Relaxed crystal structures

Co3Ga2 (R-3m), relaxed in r2SCAN:
{"group": "R-3m", "cell": {"a": 4.958, "c": 18.334}, "sites": [["Co", "18h", 0.1661, 0.8339, 0.4444], ["Ga", "6c", 0, 0, 0.105], ["Ga", "6c", 0, 0, 0.3338]]}
